Relaxed structures from a DFT study of a free-standing (211) film of 2 cation layers cut from antipolar orthorhombic (Pbca) ZrO2; indexed on a 10.1 × 5.3 × 5.1 Å cell, bare

They can include metastable forms, forms that only their symmetry keeps from distorting, and reference structures, such as a clean host or a free molecule. Many lattices were held, and may come from another functional. Learned potentials proposed many of the starting structures, and made any amorphous part.

A film (32 O and 16 Zr atoms), relaxed in r2SCAN+rVV10:
48
Lattice="7.3182 0 0 0.2508 12.4445 0 0 0 19.1" pbc="T T F"
O 5.16 8.398 7.008
O 4.368 3.347 7.087
O 2.291 9.551 7.165
O 7.055 0.194 7.264
O 7.045 5.937 7.342
O 3.294 6.172 7.255
O 3.526 12.436 7.351
O 1.42 3.185 7.715
O 7.02 10.182 7.794
Zr 5 5.093 7.891
Zr 1.602 11.278 7.877
Zr 3.232 1.958 8.018
Zr 6.823 8.033 8.032
Zr 3.488 8.249 8.095
Zr 5.504 11.525 8.123
Zr 1.58 5.333 8.156
Zr 7.159 1.935 8.329
O 5.129 1.191 8.673
O 1.558 7.355 8.764
O 1.474 0.877 9.005
O 6.242 3.795 9.036
O 4.175 10.209 8.992
O 5.362 6.908 9.077
O 3.421 4.702 9.299
O 1.62 10.794 9.803
O 6.996 8.59 10.023
O 3.318 2.174 10.101
O 0.866 5.289 10.109
O 6.119 11.702 10.066
O 3.481 8.141 10.337
O 6.981 1.862 10.431
Zr 4.952 1.115 10.776
Zr 3.458 10.162 10.945
Zr 6.855 3.973 10.979
Zr 1.552 7.245 11.005
Zr 1.559 1.095 11.088
Zr 5.535 7.467 11.068
Zr 3.44 4.22 11.225
Zr 7.359 10.402 11.211
O 5.339 5.316 11.306
O 3.623 12.311 11.388
O 5.056 2.859 11.838
O 1.515 3.064 11.752
O 1.745 9.323 11.848
O 5.313 9.559 11.759
O 2.749 5.946 11.938
O 0.672 12.15 12.015
O 7.198 7.1 12.092

A film (32 O and 16 Zr atoms), relaxed in r2SCAN+rVV10:
48
Lattice="7.3182 0 0 0.2508 12.4445 0 0 0 19.4" pbc="T T F"
O 6.106 3.317 6.993
O 3.712 6.396 7.406
O 3.495 3.783 7.498
O 0.233 6.109 7.526
O 1.17 9.517 7.476
O 3.485 12.23 7.476
O 7.052 12.137 7.657
O 5.573 9.27 7.867
Zr 5.208 4.889 7.965
Zr 1.684 11.313 8.171
Zr 3.033 1.991 8.306
Zr 6.857 2.069 8.315
Zr 7.382 8.031 8.251
Zr 5.254 11.359 8.268
O 1.228 3.309 8.399
Zr 1.936 5.249 8.377
Zr 3.971 7.995 8.621
O 4.911 1.162 8.812
O 1.408 0.935 8.908
O 1.973 7.369 9.119
O 5.636 6.875 9.162
O 3.481 10.151 9.155
O 5.988 3.749 9.444
O 3.618 5.068 9.683
O 1.174 11.236 10.077
O 7.256 8.578 10.211
O 3.239 2.28 10.326
O 5.618 11.415 10.279
O 0.911 5.336 10.386
O 6.841 1.67 10.457
O 3.897 8.036 10.727
Zr 4.846 1.106 10.918
Zr 1.32 0.877 11.173
Zr 7.003 3.828 11.201
Zr 3.8 10.204 11.191
Zr 1.82 7.177 11.305
Zr 5.867 7.36 11.279
Zr 3.709 4.286 11.463
Zr 7.454 10.336 11.541
O 3.474 12.3 11.566
O 5.564 5.33 11.695
O 2.007 9.43 11.914
O 1.273 2.79 11.964
O 5.128 2.791 12.045
O 5.541 9.47 12.065
O 2.854 5.833 12.339
O 0.422 12.149 12.348
O 0.177 7.285 12.407
